Relaxed crystal structures

Sr4NiRuO8 (Cmmm), relaxed in r2SCAN:
{"group": "Cmmm", "cell": {"a": 5.497, "b": 12.396, "c": 5.491}, "sites": [["Sr", "4i", 0, 0.3556, 0], ["Sr", "4j", 0, 0.1417, 0.5], ["Ni", "2a", 0, 0, 0], ["Ru", "2c", 0.5, 0, 0.5], ["O", "4i", 0, 0.1556, 0], ["O", "4j", 0, 0.3393, 0.5], ["O", "8o", 0.2522, 0, 0.2513]]}

Sr4HfTiO8 (Cmmm), relaxed in r2SCAN:
{"group": "Cmmm", "cell": {"a": 5.637, "b": 12.676, "c": 5.634}, "sites": [["Sr", "4i", 0, 0.3523, 0], ["Sr", "4j", 0, 0.1452, 0.5], ["Ti", "2a", 0, 0, 0], ["Hf", "2c", 0.5, 0, 0.5], ["O", "4i", 0, 0.1577, 0], ["O", "4j", 0, 0.3355, 0.5], ["O", "8o", 0.2438, 0, 0.2433]]}

Sr4ScTaO8 (Cmmm), relaxed in r2SCAN:
{"group": "Cmmm", "cell": {"a": 5.681, "b": 12.703, "c": 5.687}, "sites": [["Sr", "4i", 0, 0.3526, 0], ["Sr", "4j", 0, 0.1461, 0.5], ["Sc", "2a", 0, 0, 0], ["Ta", "2c", 0.5, 0, 0.5], ["O", "4i", 0, 0.1653, 0], ["O", "4j", 0, 0.3408, 0.5], ["O", "8o", 0.2554, 0, 0.2578]]}

Sr4HfTiO8 (C2/m), relaxed in r2SCAN:
{"group": "C2/m", "cell": {"a": 12.645, "b": 5.631, "c": 5.657, "beta": 90.03}, "sites": [["Sr", "4i", 0.3523, 0, 0.9935], ["Sr", "4i", 0.1454, 0, 0.4922], ["Ti", "2a", 0, 0, 0], ["Hf", "2d", 0, 0.5, 0.5], ["O", "4i", 0.1575, 0, 0.0242], ["O", "4i", 0.3356, 0, 0.5262], ["O", "8j", 0.9927, 0.2439, 0.2433]]}

Sr4HfZrO8 (Cmmm), relaxed in r2SCAN:
{"group": "Cmmm", "cell": {"a": 5.806, "b": 12.749, "c": 5.806}, "sites": [["Sr", "4i", 0, 0.353, 0], ["Sr", "4j", 0, 0.1476, 0.5], ["Zr", "2a", 0, 0, 0], ["Hf", "2c", 0.5, 0, 0.5], ["O", "4i", 0, 0.1653, 0], ["O", "4j", 0, 0.3356, 0.5], ["O", "8o", 0.2509, 0, 0.2509]]}

Sr4AlTaO8 (Cmmm), relaxed in r2SCAN:
{"group": "Cmmm", "cell": {"a": 5.477, "b": 12.657, "c": 5.464}, "sites": [["Sr", "4i", 0, 0.3502, 0], ["Sr", "4j", 0, 0.1448, 0.5], ["Al", "2a", 0, 0, 0], ["Ta", "2c", 0.5, 0, 0.5], ["O", "4i", 0, 0.1554, 0], ["O", "4j", 0, 0.3405, 0.5], ["O", "8o", 0.2461, 0, 0.2469]]}

Sr4HfSiO8 (Cmmm), relaxed in r2SCAN:
{"group": "Cmmm", "cell": {"a": 5.44, "b": 12.67, "c": 5.432}, "sites": [["Sr", "4i", 0, 0.3501, 0], ["Sr", "4j", 0, 0.1445, 0.5], ["Si", "2a", 0, 0, 0], ["Hf", "2c", 0.5, 0, 0.5], ["O", "4i", 0, 0.1478, 0], ["O", "4j", 0, 0.3358, 0.5], ["O", "8o", 0.2337, 0, 0.2325]]}

Sr4HfTiO8 (Pbam), relaxed in r2SCAN:
{"group": "Pbam", "cell": {"a": 6.031, "b": 10.051, "c": 6.604}, "sites": [["Sr", "8i", 0.0702, 0.3207, 0.2466], ["Ti", "2a", 0, 0, 0], ["Hf", "2b", 0, 0, 0.5], ["O", "8i", 0.2088, 0.0475, 0.2429], ["O", "4g", 0.3791, 0.3239, 0], ["O", "4h", 0.3669, 0.3123, 0.5]]}

Sr4HfTiO8 (P4/mbm), relaxed in r2SCAN:
{"group": "P4/mbm", "cell": {"a": 5.594, "c": 12.843}, "sites": [["Sr", "4f", 0, 0.5, 0.1562], ["Sr", "4e", 0, 0, 0.3596], ["Hf", "2a", 0, 0, 0], ["Ti", "2c", 0, 0.5, 0.5], ["O", "4e", 0, 0, 0.1657], ["O", "4f", 0, 0.5, 0.3471], ["O", "4g", 0.1912, 0.6912, 0], ["O", "4h", 0.2501, 0.7501, 0.5]]}
